Relaxed surfaces of Sr5CaO6 (C2/m)

Miller indices refer to the conventional cell with roughly a = 6.2 Å, b = 10.8 Å, c = 6.2 Å, beta = 109.5°. A slab's termination, or an adsorbate's site, needn't be the most stable one. Unless it was free, the lattice is the bulk crystal's, which may come from another functional.

A (131) slab (5 Ca, 30 O and 25 Sr atoms), relaxed in r2SCAN:
60
Lattice="8.0673 0 0 3.2218 9.6827 0 0 0 25.7367" pbc="T T F"
Sr 8.07 0.027 7.775
Sr 3.253 1.618 7.779
O 8.793 2.457 7.844
Sr 9.639 4.822 7.751
O 7.238 5.57 7.842
Sr 4.847 6.434 7.771
O 10.456 7.252 7.818
Sr 8.046 8.074 7.786
O 5.667 0.878 7.855
Ca 6.447 3.226 7.928
O 4.097 4.002 7.855
O 5.65 8.88 7.918
Sr 5.633 0.799 10.322
O 3.212 1.549 10.287
Sr 0.816 2.417 10.328
O 6.436 3.22 10.277
Sr 4.016 4.039 10.323
O 1.616 4.841 10.346
Sr 7.265 5.656 10.329
O 4.857 6.516 10.287
Sr 2.427 7.257 10.308
O 7.999 8.099 10.276
Ca 5.635 8.877 10.289
O 3.276 9.66 10.3
Sr 4.824 6.46 12.845
O 5.629 8.873 12.792
Sr 0 0 12.868
O 5.66 0.81 12.945
Sr 3.229 1.612 12.871
O 8.895 2.492 12.879
Sr 6.465 3.222 12.892
O 3.963 4.065 12.859
Ca 1.611 4.841 12.868
O 7.326 5.618 12.878
O 2.394 7.191 12.858
Sr 8.06 8.071 12.866
O 8.013 0.023 15.436
Ca 5.655 0.806 15.448
Sr 8.862 2.426 15.428
O 6.432 3.166 15.45
Sr 4.024 4.027 15.408
O 9.673 4.842 15.39
Sr 7.273 5.644 15.413
Sr 10.474 7.266 15.409
O 8.077 8.134 15.449
Sr 5.656 8.883 15.415
O 3.29 1.584 15.461
O 4.853 6.463 15.46
O 5.639 0.803 17.818
Ca 4.842 6.457 17.809
O 0.834 2.431 17.919
O 4.051 4.112 17.895
O 7.192 5.681 17.882
O 2.496 7.226 17.893
O 5.622 8.805 17.882
Sr 3.243 1.609 17.95
Sr 6.442 3.249 17.965
Sr 1.65 4.861 17.985
Sr 8.036 8.065 17.958
Sr 3.219 9.655 17.962

A (10-1) slab (5 Ca, 30 O and 25 Sr atoms), relaxed in r2SCAN:
60
Lattice="7.2145 0 0 0 10.8289 0 0 0 25.7485" pbc="T T F"
Sr 1.807 5.414 7.748
O 3.591 0 7.822
Sr 1.794 1.8 7.793
Sr 5.421 1.831 7.783
O 7.17 3.668 7.846
O 7.17 7.161 7.846
Sr 1.794 9.029 7.793
Sr 5.421 8.998 7.783
O 0.014 0 7.928
O 3.654 3.661 7.86
Ca 5.418 5.414 7.925
O 3.654 7.168 7.86
Sr 3.615 0 10.312
Ca 7.213 0 10.299
O 1.768 1.756 10.283
O 5.455 1.759 10.306
Sr 0.013 3.606 10.333
Sr 3.6 3.62 10.329
O 5.407 5.414 10.267
Sr 0.013 7.222 10.333
Sr 3.6 7.209 10.329
O 1.768 9.073 10.283
O 5.455 9.07 10.306
O 1.815 5.414 10.371
O 7.212 0 12.793
Sr 1.81 1.799 12.874
Sr 5.417 1.787 12.874
O 0.051 3.659 12.884
O 3.568 3.659 12.864
Ca 1.81 5.414 12.874
Sr 5.417 5.414 12.874
O 0.051 7.17 12.884
O 3.568 7.17 12.864
Sr 1.81 9.03 12.874
Sr 5.417 9.042 12.874
O 3.622 0 12.956
Sr 0.004 0 15.436
Ca 3.62 0 15.449
O 5.379 1.759 15.443
Sr 0.019 3.62 15.419
Sr 3.606 3.606 15.415
O 1.804 5.414 15.377
Sr 0.019 7.209 15.419
Sr 3.606 7.222 15.415
O 5.379 9.07 15.443
O 1.851 1.756 15.466
O 5.427 5.414 15.481
O 1.851 9.073 15.466
O 3.605 0 17.821
Ca 5.416 5.414 17.823
O 0.028 0 17.926
O 3.663 3.668 17.902
O 7.179 3.661 17.889
O 3.663 7.161 17.902
O 7.179 7.168 17.889
Sr 1.825 1.8 17.956
Sr 5.412 1.831 17.965
Sr 1.812 5.414 18
Sr 1.825 9.029 17.956
Sr 5.412 8.998 17.965
